Relaxed structures: Cmcm YSi(010) on P63mc Ru7B3(0001)

6 cells of YSi(010) on 2 of Ru7B3(0001), with [001] along [11-20]; the film is strained by +0.6% and −2.9% in the plane and +0.4% along its normal. The learned potential PET-MAD placed the film on the substrate, for up to three pairs of terminations. DFT then relaxed up to 6 Å on each side of the interface, with the rest of the substrate held and the rest of the film rigid, and the same atoms of each slab alone.

The interface (30 B, 70 Ru, 36 Si and 36 Y atoms), relaxed in r2SCAN+rVV10:
172
Lattice="7.4536 0 0 0 12.9101 0 0 0 40.32" pbc="T T F"
B 2.046 1.179 7.336
B 5.413 1.178 7.338
B 3.731 4.093 7.338
B 1.686 7.633 7.338
B 5.773 7.634 7.336
B 0.004 10.549 7.338
Ru 0.003 1.609 7.56
Ru 2.337 5.647 7.562
Ru 5.122 5.648 7.561
Ru 3.73 8.064 7.56
Ru 1.395 12.104 7.561
Ru 6.064 12.102 7.562
Ru 3.727 0.47 8.19
Ru 2.274 2.991 8.189
Ru 5.185 2.991 8.187
Ru 0 6.925 8.19
Ru 1.458 9.446 8.187
Ru 6 9.446 8.189
Ru 0.003 4.304 8.257
Ru 3.73 10.759 8.257
B 0.001 2.462 9.427
B 1.595 5.223 9.427
B 5.86 5.22 9.427
B 3.728 8.917 9.427
B 2.133 11.675 9.427
B 5.321 11.678 9.427
Ru 1.399 0.806 9.719
Ru 6.054 0.808 9.718
Ru 3.728 4.838 9.72
Ru 2.327 7.263 9.718
Ru 5.126 7.261 9.719
Ru 0.001 11.293 9.72
Ru 3.724 2.15 10.523
Ru 7.451 8.605 10.523
Ru 1.411 3.488 10.618
Ru 6.042 3.486 10.618
Ru -0.001 5.93 10.619
Ru 2.316 9.941 10.618
Ru 5.138 9.943 10.618
Ru 3.726 12.385 10.619
B 2.124 1.225 11.695
B 5.33 1.225 11.694
B 3.726 4.003 11.695
B 1.603 7.68 11.694
B 5.851 7.68 11.695
B -0.001 10.458 11.695
Ru 0 1.571 12.124
Ru 2.366 5.67 12.124
Ru 5.087 5.67 12.124
Ru 3.727 8.026 12.124
Ru 1.36 12.125 12.124
Ru 6.093 12.125 12.124
Ru 3.727 0.542 12.934
Ru 2.342 2.962 12.945
Ru 5.112 2.962 12.945
Ru 0 4.336 12.924
Ru 3.727 10.733 12.895
Ru 0 7.03 12.979
Ru 1.387 9.388 12.977
Ru 6.067 9.389 12.976
B 0.001 2.475 14.029
B 3.727 8.847 14.036
B 2.115 11.665 14.039
B 5.339 11.666 14.039
B 1.609 5.25 14.088
B 5.847 5.25 14.087
Ru 0 11.322 14.318
Ru 1.387 0.823 14.364
Ru 6.068 0.824 14.364
Ru 3.728 4.847 14.482
Ru 2.322 7.262 14.561
Ru 5.133 7.262 14.561
Ru 3.728 2.166 15.225
Ru 1.418 3.482 15.299
Ru 6.039 3.482 15.3
Ru 0.001 8.599 15.314
Ru 2.389 9.945 15.292
Ru 5.065 9.945 15.291
Ru 3.727 12.341 15.26
Ru 0.001 5.952 15.373
B 2.104 1.233 16.344
B 5.354 1.235 16.346
B 0.001 10.546 16.259
Ru 1.425 12.131 16.522
Ru 6.029 12.131 16.52
B 3.729 4.008 16.575
Ru 2.326 5.631 16.736
Ru 5.13 5.632 16.738
B 1.594 7.702 16.677
B 5.863 7.701 16.676
Ru 0.001 1.461 16.775
Ru 3.728 8.066 16.768
Ru 0.002 4.273 17.356
Ru 3.729 0.553 17.527
Ru 1.28 9.643 17.586
Ru 6.173 9.642 17.584
Ru 2.32 2.811 17.685
Ru 5.138 2.813 17.688
Ru 3.729 10.818 17.742
Ru 0.003 6.8 17.92
Si 0.006 2.432 18.996
Y 1.744 12.761 19.272
Y 5.72 12.761 19.269
Y 1.89 4.588 19.592
Y 5.578 4.587 19.595
Y 2.064 8.268 19.561
Y 5.403 8.268 19.564
Si 3.733 2.113 19.787
Si 0.007 10.448 19.99
Si 3.733 10.679 20.165
Si 0.007 6.5 20.432
Si 3.733 6.371 20.719
Si 1.869 2.069 21.596
Si 5.598 2.068 21.601
Si 1.862 10.67 21.737
Si 5.604 10.669 21.736
Si 1.818 6.395 22.056
Si 5.65 6.395 22.057
Y 0.006 12.843 22.427
Y 3.733 12.888 22.37
Y 0.007 4.125 22.486
Y 3.733 4.114 22.547
Y 0.007 8.61 22.556
Y 3.733 8.604 22.615
Y 1.87 2.07 24.824
Y 5.597 2.07 24.824
Y 1.87 6.374 24.824
Y 5.597 6.374 24.824
Y 1.87 10.677 24.824
Y 5.597 10.677 24.824
Si 0.007 4.222 25.514
Si 3.734 4.222 25.514
Si 0.007 8.525 25.514
Si 3.734 8.525 25.514
Si 0.007 12.829 25.514
Si 3.734 12.829 25.514
Si 1.87 4.222 27.114
Si 5.597 4.222 27.114
Si 1.87 8.525 27.114
Si 5.597 8.525 27.114
Si 1.87 12.829 27.114
Si 5.597 12.829 27.114
Y 0.007 2.07 27.805
Y 3.734 2.07 27.805
Y 0.007 6.374 27.805
Y 3.734 6.374 27.805
Y 0.007 10.677 27.805
Y 3.734 10.677 27.805
Y 1.868 4.222 30.092
Y 5.595 4.222 30.092
Y 1.868 8.525 30.092
Y 5.595 8.525 30.092
Y 1.868 12.829 30.092
Y 5.595 12.829 30.092
Si 0.002 2.072 30.804
Si 3.729 2.072 30.804
Si 0.002 6.376 30.804
Si 3.729 6.376 30.804
Si 0.002 10.679 30.804
Si 3.729 10.679 30.804
Si 1.865 2.075 32.385
Si 5.592 2.075 32.385
Si 1.865 6.378 32.385
Si 5.592 6.378 32.385
Si 1.865 10.681 32.385
Si 5.592 10.681 32.385
Y 0.001 4.229 33.006
Y 3.727 4.229 33.006
Y 0.001 8.532 33.006
Y 3.727 8.532 33.006
Y 0.001 12.835 33.006
Y 3.727 12.835 33.006

The strained slab of Cmcm YSi(010) alone (36 Si and 36 Y atoms), relaxed in r2SCAN+rVV10:
72
Lattice="7.4536 0 0 0 12.9101 0 0 0 26.88" pbc="T T F"
Y 1.869 4.267 6.744
Y 5.596 4.267 6.744
Y 1.869 8.571 6.744
Y 5.596 8.571 6.744
Y 1.869 12.874 6.744
Y 5.596 12.874 6.744
Si 0.006 2.116 7.339
Si 3.732 2.116 7.339
Si 0.006 6.419 7.339
Si 3.732 6.419 7.339
Si 0.006 10.723 7.339
Si 3.732 10.723 7.339
Si 1.869 2.115 8.954
Si 5.596 2.115 8.954
Si 1.869 6.418 8.954
Si 5.596 6.418 8.954
Si 1.869 10.722 8.954
Si 5.596 10.722 8.954
Y 0.006 4.266 9.627
Y 3.733 4.266 9.627
Y 0.006 8.57 9.627
Y 3.733 8.57 9.627
Y 0.006 12.873 9.627
Y 3.733 12.873 9.627
Y 1.871 2.113 11.95
Y 5.598 2.113 11.95
Y 1.871 6.417 11.95
Y 5.598 6.417 11.95
Y 1.871 10.72 11.95
Y 5.598 10.72 11.95
Si 0.008 4.265 12.64
Si 3.735 4.265 12.64
Si 0.008 8.568 12.64
Si 3.735 8.568 12.64
Si 0.008 12.872 12.64
Si 3.735 12.872 12.64
Si 1.871 4.265 14.241
Si 5.598 4.265 14.241
Si 1.871 8.568 14.241
Si 5.598 8.568 14.241
Si 1.871 12.871 14.241
Si 5.598 12.871 14.241
Y 0.008 2.113 14.931
Y 3.735 2.113 14.931
Y 0.008 6.417 14.931
Y 3.735 6.417 14.931
Y 0.008 10.72 14.931
Y 3.735 10.72 14.931
Y 1.869 4.265 17.218
Y 5.596 4.265 17.218
Y 1.869 8.568 17.218
Y 5.596 8.568 17.218
Y 1.869 12.872 17.218
Y 5.596 12.872 17.218
Si 0.003 2.115 17.93
Si 3.73 2.115 17.93
Si 0.003 6.419 17.93
Si 3.73 6.419 17.93
Si 0.003 10.722 17.93
Si 3.73 10.722 17.93
Si 1.866 2.118 19.511
Si 5.593 2.118 19.511
Si 1.866 6.421 19.511
Si 5.593 6.421 19.511
Si 1.866 10.725 19.511
Si 5.593 10.725 19.511
Y 0.002 4.272 20.132
Y 3.728 4.272 20.132
Y 0.002 8.575 20.132
Y 3.728 8.575 20.132
Y 0.002 12.878 20.132
Y 3.728 12.878 20.132

The interface (30 B, 70 Ru, 36 Si and 36 Y atoms), relaxed in r2SCAN+rVV10:
172
Lattice="7.4536 0 0 0 12.9101 0 0 0 40.32" pbc="T T F"
Ru 3.722 2.145 7.204
Ru 7.449 8.601 7.204
Ru 1.302 3.549 7.276
Ru 6.156 3.55 7.276
Ru 0.004 5.793 7.277
Ru 2.429 10.005 7.276
Ru 5.029 10.004 7.276
Ru 3.73 12.248 7.277
B 5.436 1.162 7.85
B 1.709 7.617 7.85
B 2.018 1.161 7.856
B 3.728 4.12 7.853
B 5.745 7.617 7.856
B 0.001 10.575 7.853
Ru 0 1.593 8.53
Ru 2.346 5.654 8.532
Ru 5.109 5.653 8.53
Ru 3.727 8.048 8.53
Ru 1.383 12.108 8.53
Ru 6.073 12.109 8.532
Ru 3.728 0.63 9.416
Ru 2.413 2.906 9.418
Ru 5.037 2.905 9.416
Ru 7.448 4.303 9.434
Ru 0.001 7.085 9.416
Ru 1.311 9.36 9.416
Ru 6.14 9.361 9.418
Ru 3.721 10.758 9.434
B 0.001 2.413 10.482
B 1.634 5.247 10.483
B 5.815 5.246 10.487
B 3.728 8.868 10.482
B 2.088 11.701 10.487
B 5.361 11.702 10.483
Ru 1.386 0.799 10.902
Ru 6.066 0.799 10.902
Ru 3.726 4.852 10.903
Ru 2.34 7.254 10.902
Ru 5.113 7.254 10.902
Ru 0 11.307 10.903
Ru 3.725 2.151 11.731
Ru 1.368 3.511 11.743
Ru 6.081 3.508 11.742
Ru 7.452 5.885 11.745
Ru 7.452 8.606 11.731
Ru 2.354 9.963 11.742
Ru 5.095 9.966 11.743
Ru 3.725 12.34 11.745
B 2.103 1.218 12.847
B 5.348 1.218 12.846
B 3.725 4.008 12.857
B 1.6 7.677 12.878
B 5.851 7.677 12.879
B 7.451 10.464 12.881
Ru 2.32 5.637 13.187
Ru 5.132 5.636 13.185
Ru 3.725 8.086 13.221
Ru 7.452 1.621 13.251
Ru 1.412 12.099 13.255
Ru 6.039 12.1 13.255
Ru 3.726 0.545 14.037
Ru 2.321 2.957 14.059
Ru 5.13 2.956 14.059
Ru 7.453 4.249 14.14
Ru 0 6.921 14.09
Ru 1.433 9.423 14.082
Ru 6.016 9.425 14.083
Ru 3.724 10.753 14.107
B 1.582 5.168 15.215
B 5.868 5.167 15.213
B 3.728 8.943 15.315
B 2.152 11.619 15.303
B 5.299 11.618 15.303
B 7.453 2.45 15.359
Ru 3.726 4.883 15.432
Ru 2.286 7.203 15.401
Ru 5.168 7.204 15.397
Ru 1.401 0.826 15.488
Ru 6.05 0.827 15.489
Ru 7.452 11.383 15.472
Ru 0 8.476 16.437
Ru 3.725 12.514 16.437
Ru 3.726 2.15 16.455
Ru 1.512 3.47 16.502
Ru 5.94 3.467 16.501
Ru 7.45 5.89 16.515
Ru 2.151 9.844 16.554
Ru 5.304 9.848 16.557
B 3.722 4.146 17.279
B 7.452 10.394 17.327
B 1.63 7.463 17.372
B 5.826 7.451 17.366
Ru 3.73 7.989 17.432
B 2.181 1.242 17.529
B 5.275 1.251 17.533
Ru 1.435 12.118 17.64
Ru 6.013 12.122 17.64
Ru 0.002 1.409 17.71
Ru 2.292 5.544 18.081
Ru 5.15 5.54 18.081
Y 7.445 3.572 19.146
Y 3.721 11.065 19.139
Y 3.718 2.928 19.389
Y 7.446 7.291 19.426
Si 1.686 0.751 19.702
Si 5.755 0.755 19.702
Y 7.446 11.263 19.832
Y 3.718 7.288 19.936
Si 1.941 5.135 20.429
Si 5.497 5.136 20.429
Si 1.83 9.276 20.671
Si 5.608 9.276 20.671
Si 3.719 0.698 21.419
Si 7.446 0.733 21.656
Si 7.446 5.059 21.927
Si 3.719 5.037 22.072
Si 3.719 9.361 22.14
Si 7.446 9.385 22.201
Y 1.851 2.818 22.49
Y 5.587 2.818 22.489
Y 1.892 11.575 22.64
Y 5.545 11.575 22.64
Y 1.825 7.173 22.752
Y 5.613 7.173 22.752
Y 3.719 0.742 24.961
Y 7.445 0.742 24.961
Y 3.719 5.045 24.961
Y 7.445 5.045 24.961
Y 3.719 9.349 24.961
Y 7.445 9.349 24.961
Si 1.856 2.894 25.651
Si 5.582 2.894 25.651
Si 1.856 7.197 25.651
Si 5.582 7.197 25.651
Si 1.856 11.5 25.651
Si 5.582 11.5 25.651
Si 3.719 2.894 27.252
Si 7.446 2.894 27.252
Si 3.719 7.197 27.252
Si 7.446 7.197 27.252
Si 3.719 11.5 27.252
Si 7.446 11.5 27.252
Y 1.856 0.742 27.942
Y 5.582 0.742 27.942
Y 1.856 5.045 27.942
Y 5.582 5.045 27.942
Y 1.856 9.349 27.942
Y 5.582 9.349 27.942
Y 3.717 2.894 30.229
Y 7.443 2.894 30.229
Y 3.717 7.197 30.229
Y 7.443 7.197 30.229
Y 3.717 11.5 30.229
Y 7.443 11.5 30.229
Si 1.851 0.744 30.941
Si 5.578 0.744 30.941
Si 1.851 5.048 30.941
Si 5.578 5.048 30.941
Si 1.851 9.351 30.941
Si 5.578 9.351 30.941
Si 3.714 0.747 32.522
Si 7.441 0.747 32.522
Si 3.714 5.05 32.522
Si 7.441 5.05 32.522
Si 3.714 9.353 32.522
Si 7.441 9.353 32.522
Y 1.849 2.901 33.143
Y 5.576 2.901 33.143
Y 1.849 7.204 33.143
Y 5.576 7.204 33.143
Y 1.849 11.507 33.143
Y 5.576 11.507 33.143
